Relaxed structures: P63/mmc C(0001) on Fm-3m Rb2S(110)

24 cells of C(0001) on 3 of Rb2S(110), with [1-210] along [1-1-2]; the film is strained by +4.7% and −3.8% in the plane and +0.1% along its normal. The learned potential PET-MAD placed the film on the substrate, for up to three pairs of terminations. DFT then relaxed up to 6 Å on each side of the interface, with the rest of the substrate held and the rest of the film rigid, and the same atoms of each slab alone.

The interface (C192Rb42S21), relaxed in r2SCAN+rVV10:
255
Lattice="5.4566 7.7169 0 -10.9133 7.7169 0 0 0 44.8" pbc="T T F"
Rb -8.188 5.889 7.252
Rb -2.732 5.889 7.252
Rb 2.725 5.889 7.252
Rb -8.189 9.541 7.252
Rb -2.733 9.541 7.252
Rb 2.724 9.541 7.252
S -5.465 7.714 7.483
S -0.009 7.714 7.483
S 5.448 7.714 7.483
S -2.735 3.857 9.929
S 2.721 3.857 9.929
S -2.735 11.574 9.929
Rb -0.003 1.948 10.075
Rb -5.461 5.764 10.08
Rb -0.005 5.764 10.08
Rb -5.459 9.665 10.075
Rb -0.003 9.665 10.075
Rb -5.461 13.481 10.08
S 0 0 12.76
Rb -2.728 1.929 12.76
Rb -8.185 5.788 12.76
Rb -2.728 5.788 12.76
Rb 2.728 5.788 12.76
S -5.457 7.717 12.76
S 0 7.717 12.76
Rb -8.185 9.646 12.76
Rb -2.728 9.646 12.76
Rb 0 1.929 15.489
S -2.728 3.858 15.489
S 2.728 3.858 15.489
Rb -5.457 5.788 15.489
Rb 0 5.788 15.489
Rb -5.457 9.646 15.489
Rb 0 9.646 15.489
S -2.728 11.575 15.489
Rb -5.457 13.505 15.489
S 0 0 18.217
Rb -2.728 1.929 18.217
Rb -8.185 5.788 18.217
Rb -2.728 5.788 18.217
Rb 2.728 5.788 18.217
S -5.457 7.717 18.217
S 0 7.717 18.217
Rb -8.185 9.646 18.217
Rb -2.728 9.646 18.217
Rb 0 1.941 20.931
Rb -5.45 5.774 20.931
Rb -0.003 5.766 20.926
Rb -5.443 9.665 20.928
Rb 0 9.655 20.935
Rb -5.447 13.485 20.928
S -8.181 11.573 21.038
S -2.729 3.85 21.054
S -2.718 11.578 21.058
S -5.442 7.731 23.542
S 0 7.699 23.546
S -5.449 15.426 23.54
Rb 2.733 5.858 23.73
Rb -8.175 9.565 23.723
Rb -8.162 5.879 23.758
Rb -2.733 5.856 23.754
Rb 2.726 9.541 23.754
Rb -2.709 9.568 23.771
C 0.714 1.557 27.038
C -1.782 1.882 27.046
C -0.483 2.412 27.028
C -2.987 2.731 27.034
C 2.081 3.49 27.015
C -0.42 3.811 27.012
C -2.923 4.134 27.017
C 0.878 4.341 27.012
C -5.421 4.454 27.026
C -1.622 4.662 27.015
C -4.125 4.986 27.023
C -6.624 5.306 27.031
C 3.447 5.422 27.041
C 0.941 5.742 27.03
C -1.554 6.063 27.031
C 2.24 6.268 27.046
C -4.059 6.387 27.032
C -0.257 6.594 27.035
C -6.556 6.706 27.039
C -2.759 6.913 27.034
C -5.261 7.235 27.03
C -7.76 7.554 27.043
C -0.191 7.991 27.04
C -2.696 8.313 27.038
C -5.196 8.632 27.029
C -1.395 8.839 27.043
C -7.696 8.956 27.034
C -3.899 9.162 27.037
C -6.396 9.483 27.024
C -8.901 9.804 27.031
C 1.17 9.919 27.04
C -1.328 10.24 27.037
C -3.831 10.563 27.03
C -0.031 10.771 27.032
C -6.332 10.883 27.018
C -2.53 11.093 27.029
C -5.035 11.412 27.023
C -7.532 11.736 27.018
C -2.468 12.496 27.037
C -4.972 12.812 27.037
C -3.674 13.344 27.048
C -6.168 13.668 27.049
C -9.061 7.028 27.051
C 4.81 7.35 27.054
C 2.309 7.67 27.056
C -10.264 7.875 27.051
C 3.608 8.198 27.057
C 1.106 8.519 27.051
C -0.653 1.101 30.393
C 0.647 1.629 30.391
C -1.855 1.952 30.39
C 0.715 3.029 30.383
C -1.788 3.353 30.386
C 2.013 3.559 30.383
C -4.289 3.672 30.39
C -0.488 3.879 30.383
C -2.991 4.203 30.385
C -5.489 4.526 30.39
C 2.078 4.96 30.388
C -0.424 5.279 30.383
C 3.376 5.489 30.393
C -2.923 5.603 30.384
C 0.875 5.809 30.39
C -5.422 5.926 30.39
C -1.625 6.132 30.387
C -7.928 6.244 30.39
C -4.124 6.454 30.386
C -6.628 6.772 30.388
C 3.441 6.888 30.399
C -9.13 7.097 30.398
C 0.941 7.208 30.392
C 4.739 7.417 30.4
C -1.558 7.533 30.386
C 2.239 7.739 30.399
C -4.064 7.854 30.387
C -0.259 8.061 30.397
C -6.564 8.172 30.384
C -2.764 8.379 30.393
C -9.063 8.497 30.389
C -5.267 8.704 30.385
C -7.764 9.027 30.388
C 2.305 9.139 30.396
C -0.196 9.461 30.395
C -2.698 9.78 30.391
C 1.103 9.989 30.394
C -5.197 10.105 30.386
C -1.4 10.31 30.396
C -7.697 10.427 30.384
C -3.899 10.634 30.389
C -6.399 10.955 30.386
C -1.329 11.711 30.395
C -3.832 12.035 30.392
C -6.336 12.355 30.393
C -2.532 12.56 30.392
C -5.037 12.883 30.395
C -4.971 14.284 30.397
C 0.734 1.562 33.767
C -1.767 1.883 33.767
C -0.469 2.412 33.767
C -2.97 2.734 33.767
C 2.099 3.491 33.767
C -0.402 3.812 33.767
C -2.903 4.134 33.767
C 0.895 4.341 33.767
C -5.404 4.455 33.767
C -1.606 4.663 33.767
C -4.107 4.984 33.767
C -6.608 5.306 33.767
C 3.463 5.42 33.767
C 0.962 5.742 33.767
C -1.539 6.063 33.767
C 2.259 6.271 33.767
C -4.04 6.385 33.767
C -0.242 6.592 33.767
C -6.541 6.706 33.767
C -2.743 6.914 33.767
C -9.042 7.028 33.767
C -5.244 7.235 33.767
C 4.827 7.349 33.767
C -7.744 7.557 33.767
C 2.326 7.671 33.767
C -10.245 7.878 33.767
C -0.175 7.992 33.767
C 3.624 8.2 33.767
C -2.676 8.314 33.767
C 1.123 8.521 33.767
C -5.177 8.636 33.767
C -1.378 8.843 33.767
C -7.678 8.957 33.767
C -3.879 9.165 33.767
C -6.38 9.486 33.767
C -8.881 9.808 33.767
C 1.189 9.922 33.767
C -1.312 10.243 33.767
C -3.813 10.565 33.767
C -0.014 10.772 33.767
C -6.314 10.886 33.767
C -2.515 11.094 33.767
C -5.016 11.415 33.767
C -7.517 11.737 33.767
C -2.449 12.494 33.767
C -4.95 12.815 33.767
C -3.652 13.345 33.767
C -6.153 13.666 33.767
C -0.666 1.081 37.352
C 0.632 1.61 37.351
C -1.869 1.931 37.351
C 0.698 3.01 37.352
C -1.802 3.332 37.352
C 1.996 3.539 37.351
C -4.303 3.653 37.352
C -0.505 3.861 37.351
C -3.006 4.182 37.351
C -5.507 4.504 37.351
C 2.063 4.939 37.352
C -0.438 5.261 37.352
C 3.36 5.468 37.351
C -2.939 5.583 37.352
C 0.859 5.79 37.351
C -5.44 5.904 37.352
C -1.642 6.111 37.351
C -7.941 6.226 37.352
C -4.143 6.433 37.351
C -6.644 6.754 37.351
C 3.427 6.869 37.352
C -9.145 7.076 37.351
C 0.926 7.19 37.352
C 4.724 7.397 37.351
C -1.575 7.512 37.352
C 2.224 7.719 37.351
C -4.076 7.833 37.352
C -0.277 8.04 37.351
C -6.577 8.155 37.352
C -2.778 8.362 37.351
C -9.078 8.476 37.352
C -5.279 8.684 37.351
C -7.78 9.005 37.351
C 2.29 9.119 37.352
C -0.211 9.441 37.352
C -2.712 9.762 37.352
C 1.087 9.97 37.351
C -5.213 10.084 37.352
C -1.414 10.291 37.351
C -7.714 10.405 37.352
C -3.915 10.613 37.351
C -6.416 10.934 37.351
C -1.348 11.692 37.352
C -3.849 12.013 37.352
C -6.35 12.335 37.352
C -2.551 12.542 37.351
C -5.052 12.864 37.351
C -4.986 14.264 37.352
